Relaxed structures: R-3c PrAlO3(01-12) on Cmcm Ta3N5(110)

2 cells of PrAlO3(01-12) on 1 of Ta3N5(110), with [2-1-10] along [1-10]; the film is strained by +2.6% and −3.1% in the plane and +0.1% along its normal. The learned potential PET-MAD placed the film on the substrate, for up to three pairs of terminations. DFT then relaxed up to 6 Å on each side of the interface, with the rest of the substrate held and the rest of the film rigid, and the same atoms of each slab alone.

The interface (20 Al, 70 N, 60 O, 20 Pr and 42 Ta atoms), relaxed in r2SCAN+rVV10:
212
Lattice="5.4743 0 0 0 10.272 0 0 0 57.6" pbc="T T F"
N 0.017 5.902 6.56
N 0.022 9.509 6.562
N 0.725 2.568 6.864
Ta 0.86 7.705 7.096
Ta 1.366 0.642 7.281
Ta 1.364 4.5 7.281
N 2.422 6.398 7.403
N 2.427 9.009 7.399
N 3.302 1.212 7.763
N 3.303 3.927 7.758
Ta 4.069 5.758 8.039
Ta 4.071 9.65 8.041
Ta 4.644 2.568 8.316
N 5.16 7.705 8.587
N 0.367 0.751 8.85
N 0.366 4.384 8.849
N 3.914 5.898 10.154
N 3.913 9.512 10.154
N 4.569 2.568 10.41
Ta 4.955 7.702 10.613
Ta 0.092 0.607 10.841
Ta 0.092 4.526 10.841
N 0.919 6.36 11.194
N 0.922 9.046 11.195
N 1.83 1.224 11.462
N 1.83 3.912 11.462
Ta 2.659 5.753 11.775
Ta 2.659 9.655 11.775
Ta 3.265 2.568 12.005
N 3.649 7.704 12.15
N 4.333 0.757 12.409
N 4.333 4.379 12.409
N 2.53 5.893 13.797
N 2.53 9.515 13.797
N 3.214 2.568 14.056
Ta 3.597 7.704 14.201
Ta 4.203 0.617 14.43
Ta 4.203 4.519 14.43
N 5.033 6.36 14.744
N 5.033 9.048 14.744
N 0.459 1.224 15.085
N 0.459 3.912 15.085
Ta 1.289 5.753 15.399
Ta 1.289 9.655 15.399
Ta 1.895 2.568 15.628
N 2.278 7.704 15.773
N 2.962 0.757 16.032
N 2.962 4.379 16.032
N 1.159 5.893 17.421
N 1.159 9.515 17.421
N 1.843 2.568 17.68
Ta 2.226 7.704 17.825
Ta 2.832 0.617 18.054
Ta 2.832 4.519 18.054
N 3.662 6.36 18.368
N 3.662 9.048 18.368
N 4.563 1.224 18.709
N 4.563 3.912 18.709
Ta 5.392 5.753 19.022
Ta 5.392 9.655 19.022
Ta 0.524 2.568 19.252
N 0.907 7.704 19.397
N 1.591 0.757 19.655
N 1.591 4.379 19.655
N 5.263 5.893 21.044
N 5.263 9.515 21.044
N 0.472 2.568 21.303
Ta 0.856 7.704 21.448
Ta 1.462 0.617 21.677
Ta 1.462 4.519 21.677
N 2.291 6.36 21.991
N 2.291 9.048 21.991
N 3.192 1.224 22.332
N 3.192 3.912 22.332
Ta 4.021 5.753 22.646
Ta 4.021 9.655 22.646
Ta 4.627 2.568 22.875
N 5.011 7.704 23.02
N 0.221 0.757 23.279
N 0.221 4.379 23.279
N 3.892 5.893 24.668
N 3.892 9.515 24.668
N 4.576 2.568 24.926
Ta 4.959 7.704 25.071
Ta 0.091 0.617 25.301
Ta 0.091 4.519 25.301
N 0.918 6.361 25.626
N 0.919 9.047 25.624
N 1.824 1.205 25.928
N 1.824 3.93 25.927
Ta 2.66 5.797 26.303
Ta 2.659 9.61 26.304
Ta 3.211 2.568 26.377
N 3.642 7.703 26.692
N 4.315 0.724 26.886
N 4.314 4.412 26.886
N 2.469 5.895 28.344
N 2.464 9.508 28.343
N 3.156 2.57 28.378
Ta 3.447 7.704 28.847
Ta 4.184 0.598 28.895
Ta 4.181 4.529 28.895
N 0.411 1.224 29.526
N 0.423 3.914 29.496
N 4.879 6.328 29.611
N 4.886 9.073 29.597
Ta 1.968 2.568 29.839
Ta 1.256 5.752 30.053
Ta 1.26 9.654 30.061
N 2.107 7.702 30.297
N 2.908 0.915 30.467
N 2.915 4.207 30.481
O 1.005 5.473 31.963
O 1.01 9.939 31.973
Pr 4.072 5.28 32.255
Pr 4.078 10.194 32.264
O 2.667 1.311 33.696
O 2.69 3.928 33.763
Al 1.298 5.237 33.815
O 2.753 6.474 33.805
Al 1.301 10.261 33.818
O 5.274 1.292 33.925
O 2.777 9.043 33.873
Al 3.925 2.598 34.033
O 5.285 3.901 33.953
O 5.331 6.466 34.144
Al 4.004 7.736 34.202
O 5.344 9.004 34.181
Pr 1.217 2.618 35.651
Pr 3.966 0.049 35.849
O 1.482 0.099 35.762
O 3.756 2.562 35.827
O 1.48 5.171 35.762
Pr 3.959 5.161 35.841
Pr 1.259 7.747 35.788
O 3.738 7.688 35.932
O 5.295 3.933 37.491
O 5.306 9.079 37.508
O 5.428 1.38 37.557
O 5.44 6.504 37.584
Al 1.256 0.036 37.685
Al 3.986 2.6 37.712
Al 1.255 5.145 37.687
Al 3.996 7.733 37.738
O 2.555 3.814 37.816
O 2.555 8.95 37.816
O 2.68 1.26 37.898
O 2.68 6.396 37.898
Pr 4.003 0.018 39.591
Pr 1.25 2.578 39.581
O 4.21 2.65 39.585
O 1.043 5.081 39.587
Pr 4.003 5.154 39.591
Pr 1.25 7.714 39.581
O 4.21 7.786 39.585
O 1.043 10.217 39.587
O 2.573 1.336 41.272
O 2.573 6.472 41.272
O 2.698 3.918 41.356
O 2.698 9.055 41.356
Al 3.995 2.566 41.468
Al 1.258 5.134 41.468
Al 3.995 7.702 41.468
Al 1.258 10.27 41.468
O 5.292 1.214 41.582
O 5.292 6.35 41.582
O 5.417 3.796 41.664
O 5.417 8.932 41.664
Pr 3.987 5.115 43.347
Pr 3.987 10.251 43.347
O 1.473 0.051 43.35
O 3.78 2.481 43.352
Pr 1.266 2.555 43.357
O 1.473 5.187 43.35
O 3.78 7.617 43.352
Pr 1.266 7.691 43.357
O 5.311 3.872 45.038
O 5.311 9.008 45.038
O 5.435 1.319 45.121
O 5.435 6.455 45.121
Al 3.995 2.535 45.234
Al 1.258 5.103 45.234
Al 3.995 7.671 45.234
Al 1.258 10.239 45.234
O 2.676 1.205 45.421
O 2.563 3.77 45.355
O 2.676 6.341 45.421
O 2.563 8.906 45.355
O 4.224 2.574 47.065
Pr 4.014 5.105 47.105
O 4.224 7.71 47.065
Pr 4.014 10.241 47.105
Pr 1.286 2.52 47.23
O 1.048 5.068 47.199
Pr 1.286 7.656 47.23
O 1.048 10.204 47.199
Al 4.034 2.54 48.833
Al 4.034 7.676 48.833
O 2.694 1.259 48.905
O 2.7 3.822 48.935
O 2.694 6.395 48.905
O 2.7 8.958 48.935
O 5.237 1.224 49.176
O 5.247 3.818 49.24
Al 1.155 5.089 49.214
O 5.237 6.359 49.176
O 5.247 8.954 49.24
Al 1.155 10.225 49.214
Pr 3.708 5.111 50.709
Pr 3.708 10.248 50.709
O 1.605 5.128 50.984
O 1.605 10.264 50.984

The strained slab of R-3c PrAlO3(01-12) alone (20 Al, 60 O and 20 Pr atoms), relaxed in r2SCAN+rVV10:
100
Lattice="5.4743 0 0 0 10.272 0 0 0 33.6" pbc="T T F"
O 0.881 0.018 7.309
O 0.881 5.154 7.309
Pr 4.178 0.032 7.645
Pr 4.178 5.168 7.645
O 2.716 1.336 9.039
O 2.716 6.472 9.039
Al 1.313 0.057 9.061
O 2.732 3.922 9.119
Al 1.313 5.193 9.061
O 2.732 9.058 9.119
O 5.259 1.321 9.386
O 5.267 3.886 9.416
O 5.259 6.457 9.386
O 5.267 9.022 9.416
Al 3.93 2.605 9.466
Al 3.93 7.741 9.466
O 1.466 0.076 11.073
Pr 1.202 2.624 11.052
O 1.466 5.212 11.073
Pr 1.202 7.76 11.052
Pr 3.935 0.044 11.18
O 3.699 2.563 11.219
Pr 3.935 5.18 11.18
O 3.699 7.699 11.219
O 5.276 3.939 12.824
O 5.276 9.075 12.824
O 5.401 1.379 12.894
O 5.401 6.515 12.894
Al 1.228 0.03 13.009
Al 1.228 5.166 13.009
Al 3.957 2.605 13.055
O 2.523 3.822 13.146
Al 3.957 7.741 13.055
O 2.523 8.958 13.146
O 2.648 1.268 13.229
O 2.648 6.404 13.229
Pr 3.971 0.026 14.921
Pr 1.218 2.586 14.911
O 4.178 2.658 14.915
O 1.011 5.089 14.917
Pr 3.971 5.162 14.921
Pr 1.218 7.722 14.911
O 4.178 7.794 14.915
O 1.011 10.225 14.917
O 2.541 1.344 16.602
O 2.541 6.48 16.602
O 2.666 3.927 16.686
O 2.666 9.063 16.686
Al 1.226 0.006 16.799
Al 3.963 2.574 16.798
Al 1.226 5.142 16.799
Al 3.963 7.71 16.798
O 5.26 1.222 16.912
O 5.26 6.359 16.912
O 5.385 3.804 16.994
O 5.385 8.94 16.994
O 1.441 0.059 18.68
O 3.748 2.49 18.682
Pr 1.234 2.563 18.687
Pr 3.955 5.123 18.677
O 1.441 5.195 18.68
O 3.748 7.625 18.682
Pr 1.234 7.699 18.687
Pr 3.955 10.259 18.677
O 5.278 3.88 20.368
O 5.278 9.016 20.368
O 5.403 1.327 20.451
O 5.403 6.463 20.451
Al 3.963 2.543 20.564
Al 1.226 5.111 20.564
Al 3.963 7.679 20.564
Al 1.226 10.247 20.564
O 2.531 3.778 20.685
O 2.531 8.914 20.685
O 2.644 1.213 20.751
O 2.644 6.349 20.751
O 4.192 2.582 22.395
Pr 3.982 5.113 22.435
O 4.192 7.718 22.395
Pr 3.982 10.249 22.435
O 1.016 5.076 22.529
O 1.016 10.212 22.529
Pr 1.254 2.528 22.56
Pr 1.254 7.664 22.56
O 2.662 1.267 24.235
Al 4.002 2.548 24.163
O 2.662 6.403 24.235
Al 4.002 7.684 24.163
O 2.668 3.83 24.265
O 2.668 8.966 24.265
O 5.205 1.232 24.506
Al 1.122 5.097 24.544
O 5.205 6.368 24.506
Al 1.122 10.233 24.544
O 5.215 3.826 24.57
O 5.215 8.962 24.57
Pr 3.676 5.12 26.039
Pr 3.676 10.256 26.039
O 1.573 0 26.314
O 1.573 5.136 26.314
